Relaxed structures: Fm-3m RbI(100) on Pnna GeAsSe(001)

2 cells of RbI(100) on 1 of GeAsSe(001), with [011] along [100]; the film is strained by −1.5% and −1.6% in the plane and +0.4% along its normal. The learned potential PET-MAD placed the film on the substrate, for up to three pairs of terminations. DFT then relaxed up to 6 Å on each side of the interface, with the rest of the substrate held and the rest of the film rigid, and the same atoms of each slab alone.

The interface (16 As, 16 Ge, 10 I, 10 Rb and 16 Se atoms), relaxed in r2SCAN+rVV10:
68
Lattice="5.0911 0 0 0 10.1889 0 0 0 53.76" pbc="T T F"
Se 4.739 1.583 7.389
Se 2.9 8.609 7.387
As 2.148 4.232 7.665
As 0.402 5.965 7.663
Ge 3.823 0 8.871
Ge 1.03 2.556 9.063
Ge 1.521 7.64 9.065
Ge 3.821 5.096 9.267
As 2.145 0.879 10.463
As 0.406 9.315 10.469
Se 4.718 3.491 10.743
Se 2.925 6.698 10.742
Se 2.181 3.502 13.366
Se 0.365 6.687 13.366
As 4.691 0.873 13.601
As 2.945 9.316 13.601
Ge 1.273 5.094 14.852
Ge 3.595 2.547 15.027
Ge 4.041 7.642 15.027
Ge 1.273 0 15.203
As 4.691 4.222 16.453
As 2.945 5.967 16.453
Se 2.181 1.592 16.689
Se 0.365 8.597 16.689
Se 4.726 1.592 19.287
Se 2.91 8.597 19.287
As 2.146 4.222 19.522
As 0.4 5.967 19.522
Ge 3.818 0 20.773
Ge 1.05 2.547 20.949
Ge 1.496 7.642 20.949
Ge 3.818 5.094 21.124
As 2.146 0.873 22.375
As 0.4 9.316 22.375
Se 4.726 3.502 22.61
Se 2.91 6.687 22.61
Se 0.374 6.692 25.239
Se 2.182 3.489 25.261
As 4.7 0.869 25.522
As 2.954 9.319 25.48
Ge 1.259 5.091 26.726
Ge 3.587 2.55 26.93
Ge 4.035 7.634 26.895
Ge 1.296 10.165 27.102
As 4.683 4.234 28.338
As 2.934 5.97 28.326
Se 2.201 1.563 28.6
Se 0.345 8.582 28.574
Rb 4.986 1.234 31.568
I 2.462 3.816 31.688
Rb 5.024 6.363 31.723
I 2.476 8.887 31.749
I 5.019 1.243 35.287
Rb 2.474 3.778 35.338
I 5.019 6.329 35.348
Rb 2.473 8.889 35.355
Rb 5.025 1.234 38.994
I 2.479 3.781 38.994
Rb 5.025 6.328 38.994
I 2.479 8.876 38.994
I 5.021 1.236 42.662
Rb 2.49 3.791 42.669
I 5.021 6.331 42.662
Rb 2.49 8.886 42.669
Rb 5.026 1.238 46.32
I 2.479 3.785 46.34
Rb 5.026 6.333 46.32
I 2.479 8.879 46.34

The strained slab of Fm-3m RbI(100) alone (10 I and 10 Rb atoms), relaxed in r2SCAN+rVV10:
20
Lattice="5.0911 0 0 0 10.1889 0 0 0 28" pbc="T T F"
Rb 5.034 1.244 6.691
I 2.488 3.791 6.652
Rb 5.037 6.336 6.688
I 2.487 8.89 6.659
I 5.035 1.24 10.34
Rb 2.489 3.786 10.335
I 5.035 6.336 10.34
Rb 2.493 8.88 10.336
Rb 5.033 1.227 14.003
I 2.487 3.775 14.003
Rb 5.033 6.322 14.003
I 2.487 8.869 14.003
I 5.029 1.23 17.67
Rb 2.498 3.785 17.678
I 5.029 6.324 17.67
Rb 2.498 8.879 17.678
Rb 5.034 1.232 21.329
I 2.487 3.779 21.348
Rb 5.034 6.326 21.329
I 2.487 8.873 21.348
